Relaxed surfaces of AuScCu4 (F-43m)

Miller indices refer to the conventional cell with roughly a = 6.9 Å. A slab's termination, or an adsorbate's site, needn't be the most stable one. Unless it was free, the lattice is the bulk crystal's, which may come from another functional.

A (111) slab (4 Au, 16 Cu and 4 Sc atoms), relaxed in r2SCAN with the first 8 atoms held:
24
Lattice="4.8851 0 0 -2.4425 4.2306 0 0 0 29.3577" pbc="T T F"
Cu 2.443 1.41 11.941
Au 0 2.82 12.436
Cu 1.224 0.707 13.93
Cu 3.661 0.707 13.93
Cu 2.443 2.817 13.93
Sc 0 2.82 15.427
Cu 0 0 15.929
Au 2.443 1.41 16.424
Sc 2.443 1.41 7.643
Cu 0 2.82 7.935
Au 0 0 8.403
Cu -1.214 2.12 9.951
Cu 1.214 2.12 9.951
Cu 0 4.222 9.951
Sc 0 0 11.461
Cu 0 1.407 17.913
Cu -1.224 3.527 17.913
Cu 1.224 3.527 17.913
Sc 2.443 1.41 19.381
Cu 0 2.82 19.897
Au 0 0 20.476
Cu 2.443 0.02 21.824
Cu 1.239 2.105 21.824
Cu 3.646 2.105 21.824

A (111) slab (4 Au, 16 Cu and 4 Sc atoms), relaxed in r2SCAN with the first 8 atoms held:
24
Lattice="4.8851 0 0 -2.4425 4.2306 0 0 0 29.3599" pbc="T T F"
Sc 0 0 12.935
Cu 2.443 1.41 13.437
Au 0 2.82 13.933
Cu 1.224 0.707 15.427
Cu 3.661 0.707 15.427
Cu 2.443 2.817 15.427
Sc 0 2.82 16.924
Cu 0 0 17.426
Cu 0 1.398 7.479
Cu -1.232 3.531 7.479
Cu 1.232 3.531 7.479
Sc 2.443 1.41 9.007
Cu 0 2.82 9.44
Au 0 0 9.999
Cu -1.217 2.118 11.441
Cu 1.217 2.118 11.441
Cu 0 4.226 11.441
Au 2.443 1.41 17.97
Cu 0 1.423 19.407
Cu -1.21 3.519 19.407
Cu 1.21 3.519 19.407
Sc 2.443 1.41 20.864
Cu 0 2.82 21.501
Au 0 0 21.676

A (100) slab (5 Au, 20 Cu and 5 Sc atoms), relaxed in r2SCAN with the first 15 atoms held:
30
Lattice="4.8851 0 0 0 4.8851 0 0 0 31.3097" pbc="T T F"
Cu 1.224 0 11.766
Cu 3.661 0 11.766
Au 2.443 2.443 12.631
Cu 0 1.224 13.497
Cu 0 3.661 13.497
Sc 2.443 0 14.359
Cu 1.219 2.443 15.22
Cu 3.667 2.443 15.22
Au 0 0 16.086
Cu 2.443 1.219 16.951
Cu 2.443 3.667 16.951
Sc 0 2.443 17.813
Cu 1.224 0 18.674
Cu 3.661 0 18.674
Au 2.443 2.443 19.54
Sc 2.443 0 7.71
Cu 1.194 2.443 8.288
Cu 3.691 2.443 8.288
Au 0 0 9.129
Cu 2.443 1.227 10.058
Cu 2.443 3.658 10.058
Sc 0 2.443 10.9
Cu 0 1.237 20.386
Cu 0 3.648 20.386
Sc 2.443 0 21.233
Cu 1.202 2.443 22.154
Cu 3.683 2.443 22.154
Au 0 0 22.874
Cu 2.443 1.169 23.752
Cu 2.443 3.716 23.752

A (311) slab (5 Au, 20 Cu and 5 Sc atoms), relaxed in r2SCAN with the first 11 atoms held:
30
Lattice="4.8851 0 0 -2.4425 8.101 0 0 0 24.5345" pbc="T T F"
Cu 2.443 5.152 10.835
Au 2.443 0.736 11.616
Cu 1.224 3.315 11.875
Cu 3.661 3.315 11.875
Cu 2.443 7.366 11.879
Sc 0 5.892 12.137
Cu 0 1.47 12.918
Au 2.443 5.155 13.699
Cu 0 3.684 13.962
Cu -1.224 7.734 13.958
Cu 1.224 7.734 13.958
Au 0 0.034 7.714
Cu 0 6.596 7.727
Cu 1.188 2.582 7.756
Cu 3.697 2.582 7.756
Sc 2.443 5.171 8.115
Cu 2.443 0.729 8.679
Au 0 4.445 9.468
Cu 2.443 2.948 9.79
Cu -1.203 6.999 9.823
Cu 1.203 6.999 9.823
Sc 0 1.509 10.134
Sc 2.443 2.221 14.205
Cu 0 5.883 15.088
Au 0 1.475 15.783
Cu 0 8.091 16.043
Cu 1.226 4.04 16.057
Cu 3.66 4.04 16.057
Sc 2.443 6.621 16.148
Cu 2.443 2.155 16.898

A (110) slab (5 Au, 20 Cu and 5 Sc atoms), relaxed in r2SCAN with the first 12 atoms held:
30
Lattice="4.8851 0 0 0 6.9085 0 0 0 25.8941" pbc="T T F"
Cu 0 2.589 11.111
Cu 2.443 6.043 11.117
Au 0 0 12.335
Sc 2.443 1.727 12.335
Cu 1.224 4.32 12.335
Cu 3.661 4.32 12.335
Cu 0 2.589 13.559
Cu 2.443 6.043 13.554
Cu 1.219 0.865 14.778
Cu 3.667 0.865 14.778
Au 2.443 3.454 14.778
Sc 0 5.181 14.778
Cu 1.211 4.364 7.506
Cu 3.674 4.364 7.506
Sc 2.443 1.724 7.642
Au 0 6.835 7.711
Cu 0 2.551 8.566
Cu 2.443 6.085 8.615
Cu 1.224 0.882 9.94
Cu 3.661 0.882 9.94
Au 2.443 3.426 9.933
Sc 0 5.138 9.952
Cu 0 2.648 16.006
Cu 2.443 6.001 16.016
Sc 2.443 1.741 17.079
Au 0 6.893 17.225
Cu 1.214 4.343 17.354
Cu 3.671 4.343 17.354
Cu 0 2.394 18.367
Cu 2.443 6.249 18.374

A (331) slab (7 Au, 28 Cu and 7 Sc atoms), relaxed in r2SCAN with the first 14 atoms held:
42
Lattice="4.8851 0 0 2.4425 10.6468 0 0 0 25.4032" pbc="T T F"
Cu 4.885 3.36 10.816
Au 4.885 7.845 11.016
Cu 1.224 5.325 11.61
Cu 3.661 5.325 11.61
Cu 4.885 10.646 11.613
Sc 2.443 2.802 12.205
Cu 2.443 7.282 12.401
Au 4.885 1.121 12.601
Cu 4.885 3.921 13.198
Cu 3.667 9.248 13.195
Cu 6.104 9.248 13.195
Sc 4.885 6.724 13.79
Cu 2.443 0.558 13.986
Au 2.443 5.043 14.186
Sc 2.443 1.653 7.703
Cu 2.443 6.015 7.788
Au 4.885 0.039 8.108
Cu 4.885 2.805 8.417
Cu 3.651 8.145 8.376
Cu 6.119 8.145 8.376
Sc 4.885 5.573 9.147
Cu 4.885 10.052 9.185
Au 2.443 3.886 9.35
Cu 2.443 6.75 10.024
Cu 1.229 1.42 10.081
Cu 3.656 1.42 10.081
Sc 2.443 9.51 10.682
Cu 1.224 2.54 14.728
Cu 3.661 2.54 14.728
Cu 2.443 7.8 14.807
Sc 2.443 10.635 15.328
Cu 4.885 4.535 15.549
Au 4.885 8.932 15.821
Cu 2.443 1.21 16.363
Cu 3.664 6.471 16.482
Cu 6.106 6.471 16.482
Sc 2.443 3.913 16.825
Cu 2.443 8.486 17.139
Au 4.885 2.246 17.183
Cu 3.64 10.48 17.802
Cu 6.13 10.48 17.802
Cu 4.885 4.855 17.902

A (211) slab (8 Au, 32 Cu and 8 Sc atoms), relaxed in r2SCAN with the first 18 atoms held:
48
Lattice="4.8851 0 0 0 11.9659 0 0 0 25.4812" pbc="T T F"
Au 0 0 10.977
Cu 0 4.484 10.977
Sc 0 8.974 10.977
Cu 2.443 10.471 10.98
Cu 1.219 2.494 11.681
Cu 3.667 2.494 11.681
Cu 2.443 0.495 12.387
Sc 2.443 4.986 12.387
Cu 0 6.483 12.39
Au 2.443 7.977 12.387
Cu 1.224 10.471 13.091
Cu 3.661 10.471 13.091
Sc 0 0.997 13.797
Cu 2.443 2.494 13.801
Au 0 3.989 13.797
Cu 0 8.473 13.797
Cu 1.219 6.483 14.501
Cu 3.667 6.483 14.501
Cu 1.252 2.508 7.541
Cu 3.633 2.508 7.541
Cu 0 0.503 8.169
Cu 2.443 6.441 8.157
Sc 0 4.977 8.305
Au 0 7.933 8.379
Cu 1.209 10.471 8.816
Cu 3.676 10.471 8.816
Au 2.443 4.024 9.514
Cu 2.443 8.487 9.476
Sc 2.443 0.999 9.63
Cu 0 2.496 9.58
Cu 1.241 6.48 10.294
Cu 3.644 6.48 10.294
Au 2.443 0.012 15.195
Cu 2.443 4.483 15.162
Sc 2.443 8.99 15.192
Cu 0 10.517 15.216
Cu 1.203 2.447 15.865
Cu 3.682 2.447 15.865
Sc 0 4.984 16.551
Au 0 7.989 16.585
Cu 2.443 6.414 16.664
Cu 0 0.48 16.762
Cu 1.224 10.446 17.341
Cu 3.662 10.446 17.341
Au 2.443 3.859 17.778
Cu 2.443 8.44 17.823
Sc 2.443 0.971 17.867
Cu 0 2.605 18.024

A (210) slab (7 Au, 28 Cu and 7 Sc atoms), relaxed in r2SCAN with the first 16 atoms held:
42
Lattice="6.9085 0 0 -3.4543 7.724 0 0 0 25.717" pbc="T T F"
Au 3.454 3.09 10.927
Cu 6.043 1.928 11.314
Cu -2.589 5.792 11.31
Sc 1.727 0.772 11.699
Cu 0.865 3.477 12.088
Cu 2.589 7.34 12.084
Au 0 6.179 12.471
Cu 4.32 1.158 12.855
Cu 2.589 5.018 12.858
Sc -1.727 3.862 13.244
Cu 2.589 2.706 13.629
Cu -2.589 6.566 13.633
Au 0 1.545 14.016
Cu 2.589 0.384 14.403
Cu 0.865 4.247 14.4
Sc 1.727 6.952 14.789
Cu 2.572 5.842 7.663
Au 0.139 4.706 8.126
Cu 2.569 3.513 8.273
Cu 0.892 7.36 8.273
Sc 5.175 2.323 8.749
Cu 2.561 1.177 8.942
Cu 4.387 4.98 8.933
Au 0.003 0.016 9.423
Cu 0.839 2.636 9.718
Cu -0.929 6.608 9.724
Sc 1.783 5.422 10.231
Cu 4.281 0.399 10.547
Cu -0.864 4.263 10.576
Cu -0.885 5.771 15.14
Cu 4.369 1.934 15.166
Au 3.43 4.63 15.611
Cu -2.622 7.368 15.922
Cu -0.825 3.462 16.055
Sc 1.727 2.34 16.226
Cu 0.898 5.066 16.721
Cu 6.032 1.196 16.881
Au 3.486 0.024 17.017
Cu 4.212 2.716 17.428
Cu 2.574 6.572 17.466
Sc -1.672 5.441 17.645
Cu 1.06 0.351 18.163
